Relaxed structures: P-3m1 BaMg2Bi2(10-11) on P42/mnm SnO2(100)

2 cells of BaMg2Bi2(10-11) on 6 of SnO2(100), with [2-1-1-3] along [001]; the film is strained by +4.7% and −3.0% in the plane and +0.0% along its normal. The learned potential PET-MAD placed the film on the substrate, for up to three pairs of terminations. DFT then relaxed up to 6 Å on each side of the interface, with the rest of the substrate held and the rest of the film rigid, and the same atoms of each slab alone.

The interface (12 Ba, 24 Bi, 24 Mg, 96 O and 48 Sn atoms), relaxed in r2SCAN+rVV10:
204
Lattice="-9.6145 0 0 -3.2048 -9.5039 0 0 0 56" pbc="T T F"
O -9.615 -7.779 7.599
O -6.41 -7.779 7.599
O -3.206 -7.779 7.599
O -9.615 -3.027 7.599
O -6.41 -3.027 7.599
O -3.206 -3.027 7.599
Sn -11.218 -7.183 8.633
Sn -8.013 -7.183 8.633
Sn -4.808 -7.183 8.633
Sn -8.013 -2.431 8.633
Sn -4.808 -2.431 8.633
Sn -1.603 -2.431 8.633
O -9.614 -6.079 9.492
O -6.41 -6.079 9.492
O -3.205 -6.079 9.492
O -9.614 -1.327 9.492
O -6.41 -1.327 9.492
O -3.205 -1.327 9.492
O -11.218 -8.531 10.15
O -8.013 -8.531 10.15
O -4.809 -8.531 10.15
O -8.013 -3.779 10.15
O -4.809 -3.779 10.15
O -1.604 -3.779 10.15
Sn -9.616 -9.499 11.035
Sn -6.411 -9.499 11.035
Sn -3.206 -9.499 11.035
Sn -9.616 -4.747 11.035
Sn -6.411 -4.747 11.035
Sn -3.206 -4.747 11.035
O -11.218 -5.681 11.943
O -8.013 -5.681 11.943
O -4.809 -5.681 11.943
O -8.013 -0.93 11.943
O -4.809 -0.93 11.943
O -1.604 -0.93 11.943
O -9.614 -8.053 12.494
O -6.41 -8.053 12.494
O -3.205 -8.053 12.494
O -9.614 -3.301 12.494
O -6.41 -3.301 12.494
O -3.205 -3.301 12.494
Sn -11.217 -7.128 13.407
Sn -8.012 -7.128 13.407
Sn -4.807 -7.128 13.407
Sn -8.012 -2.376 13.407
Sn -4.807 -2.376 13.407
Sn -1.602 -2.376 13.407
O -9.614 -6.204 14.33
O -6.41 -6.204 14.33
O -3.205 -6.204 14.33
O -9.614 -1.452 14.33
O -6.41 -1.452 14.33
O -3.205 -1.452 14.33
O -11.217 -8.58 14.859
O -8.012 -8.58 14.859
O -4.807 -8.58 14.859
O -8.012 -3.828 14.859
O -4.807 -3.828 14.859
O -1.602 -3.828 14.859
Sn -9.614 -4.752 15.783
Sn -6.41 -4.752 15.783
Sn -3.205 -4.752 15.783
Sn -6.41 0 15.783
Sn -3.205 0 15.783
Sn 0 0 15.783
O -11.217 -5.676 16.706
O -8.012 -5.676 16.706
O -4.807 -5.676 16.706
O -8.012 -0.923 16.706
O -4.807 -0.923 16.706
O -1.602 -0.923 16.706
O -9.614 -8.052 17.235
O -6.41 -8.052 17.235
O -3.205 -8.052 17.235
O -9.614 -3.3 17.235
O -6.41 -3.3 17.235
O -3.205 -3.3 17.235
Sn -11.217 -7.128 18.159
Sn -8.012 -7.128 18.159
Sn -4.807 -7.128 18.159
Sn -8.012 -2.376 18.159
Sn -4.807 -2.376 18.159
Sn -1.602 -2.376 18.159
O -9.614 -6.204 19.082
O -6.41 -6.204 19.082
O -3.205 -6.204 19.082
O -9.614 -1.452 19.082
O -6.41 -1.452 19.082
O -3.205 -1.452 19.082
O -11.217 -8.58 19.611
O -8.012 -8.58 19.611
O -4.807 -8.58 19.611
O -8.012 -3.828 19.611
O -4.807 -3.828 19.611
O -1.602 -3.828 19.611
Sn -9.614 -4.752 20.535
Sn -6.41 -4.752 20.535
Sn -3.205 -4.752 20.535
Sn -6.41 0 20.535
Sn -3.205 0 20.535
Sn 0 0 20.535
O -8.014 -5.687 21.446
O -8.009 -0.928 21.441
O -11.22 -5.665 21.47
O -4.806 -5.672 21.467
O -4.808 -0.917 21.461
O -1.6 -0.932 21.47
O -9.642 -8.068 22.016
O -6.385 -8.087 22.03
O -3.208 -8.055 22.038
O -9.621 -3.321 22.021
O -6.411 -3.324 22.024
O -3.186 -3.321 22.031
Sn -8.018 -7.161 22.867
Sn -11.241 -7.07 22.939
Sn -4.794 -7.108 22.939
Sn -8.017 -2.353 22.886
Sn -4.796 -2.371 22.889
Sn -1.586 -2.382 22.95
O -9.582 -6.172 23.809
O -6.44 -6.176 23.769
O -9.588 -1.372 23.791
O -6.4 -1.415 23.811
O -3.203 -1.417 23.818
O -3.244 -6.108 23.889
O -11.195 -8.44 24.437
O -8.072 -3.7 24.424
O -7.977 -8.472 24.462
O -4.787 -8.45 24.547
O -4.83 -3.675 24.461
O -1.582 -3.727 24.557
Sn -6.468 -4.739 25.146
Sn -9.633 -4.859 25.324
Sn -3.146 -0.07 25.31
Sn -9.552 -0.023 25.312
Sn -6.381 -0.012 25.258
Sn -3.271 -4.713 25.465
O -11.232 -5.752 26.231
O -1.518 -1.028 26.164
O -5.026 -5.435 26.342
O -7.984 -5.35 26.384
O -4.771 -0.668 26.364
O -7.934 -0.63 26.373
Mg -2.201 -6.457 27.971
Mg -1.052 -1.632 27.994
Bi -4.551 -8.295 28.58
Ba -6.429 -5.442 28.618
Bi -3.076 -3.674 28.569
Ba -4.864 -0.714 28.889
Bi -8.074 -2.388 29.128
Bi -9.493 -7.174 29.33
Mg -11.697 -9.093 30.006
Mg -10.104 -4.349 29.996
Mg -5.102 -8.336 31.519
Mg -3.555 -3.627 31.596
Bi -5.707 -5.574 32.354
Bi -4.08 -0.828 32.381
Ba -7.364 -2.522 32.624
Ba -8.929 -7.269 32.704
Bi -12.207 -8.955 32.925
Bi -10.605 -4.203 32.925
Mg -3.173 -6.194 33.746
Mg -1.57 -1.442 33.746
Mg -6.138 -5.47 35.325
Mg -4.536 -0.718 35.325
Bi -8.324 -7.457 36.143
Bi -6.722 -2.705 36.143
Ba -11.577 -9.148 36.408
Ba -9.975 -4.396 36.408
Bi -3.613 -6.088 36.674
Bi -2.01 -1.336 36.674
Mg -5.795 -8.079 37.494
Mg -4.193 -3.327 37.494
Mg -8.761 -7.355 39.074
Mg -7.158 -2.603 39.074
Bi -10.946 -9.342 39.891
Bi -9.344 -4.591 39.891
Ba -2.982 -6.282 40.157
Ba -1.38 -1.53 40.157
Bi -6.235 -7.973 40.422
Bi -4.633 -3.221 40.422
Mg -6.815 -5.212 41.243
Mg -5.213 -0.46 41.243
Mg -11.383 -9.24 42.822
Mg -9.78 -4.488 42.822
Bi -2.352 -6.476 43.639
Bi -0.749 -1.724 43.639
Ba -5.604 -8.166 43.905
Ba -4.002 -3.415 43.905
Bi -7.264 -5.088 44.2
Bi -5.662 -0.336 44.2
Mg -9.457 -7.064 45.048
Mg -7.854 -2.312 45.048
Mg -2.864 -6.31 46.544
Mg -1.262 -1.558 46.544
Bi -5.001 -8.312 47.414
Bi -3.399 -3.56 47.414
Ba -6.599 -5.286 47.688
Ba -4.997 -0.534 47.688
Bi -9.883 -7.007 47.988
Bi -8.28 -2.256 47.988
Mg -12.036 -8.981 48.238
Mg -10.433 -4.229 48.238

The strained slab of P-3m1 BaMg2Bi2(10-11) alone (12 Ba, 24 Bi and 24 Mg atoms), relaxed in r2SCAN+rVV10:
60
Lattice="-9.6145 0 0 -3.2048 -9.5039 0 0 0 33.6" pbc="T T F"
Mg -2.518 -6.372 6.863
Mg -0.916 -1.62 6.863
Bi -4.683 -8.344 7.086
Bi -3.081 -3.592 7.086
Ba -6.337 -5.319 7.422
Ba -4.735 -0.568 7.422
Bi -9.524 -7.044 7.631
Bi -7.921 -2.292 7.631
Mg -11.678 -9.044 8.549
Mg -10.075 -4.292 8.549
Mg -5.101 -8.27 10.049
Mg -3.498 -3.518 10.048
Bi -5.686 -5.493 10.88
Bi -4.084 -0.741 10.88
Ba -8.95 -7.189 11.166
Ba -7.348 -2.437 11.166
Bi -12.186 -8.867 11.441
Bi -10.584 -4.115 11.441
Mg -3.151 -6.106 12.261
Mg -1.549 -1.354 12.261
Mg -6.117 -5.382 13.841
Mg -4.514 -0.63 13.841
Bi -8.303 -7.37 14.658
Bi -6.7 -2.618 14.658
Ba -11.556 -9.061 14.924
Ba -9.953 -4.309 14.924
Bi -3.591 -6 15.189
Bi -1.989 -1.249 15.189
Mg -5.774 -7.991 16.01
Mg -4.171 -3.239 16.01
Mg -8.739 -7.267 17.589
Mg -7.137 -2.515 17.589
Bi -10.925 -9.255 18.406
Bi -9.323 -4.503 18.406
Ba -2.961 -6.194 18.672
Ba -1.359 -1.442 18.672
Bi -6.214 -7.886 18.937
Bi -4.611 -3.134 18.937
Mg -6.794 -5.124 19.758
Mg -5.191 -0.372 19.758
Mg -11.361 -9.152 21.337
Mg -9.759 -4.4 21.337
Bi -2.33 -6.388 22.155
Bi -0.728 -1.636 22.155
Ba -5.583 -8.079 22.42
Ba -3.981 -3.327 22.42
Bi -7.243 -5 22.715
Bi -5.64 -0.248 22.715
Mg -9.435 -6.976 23.563
Mg -7.833 -2.224 23.563
Mg -2.843 -6.222 25.059
Mg -1.241 -1.47 25.059
Bi -4.98 -8.224 25.929
Bi -3.378 -3.472 25.929
Ba -6.578 -5.198 26.204
Ba -4.976 -0.446 26.204
Bi -9.861 -6.92 26.503
Bi -8.259 -2.168 26.503
Mg -12.014 -8.893 26.753
Mg -10.412 -4.141 26.753
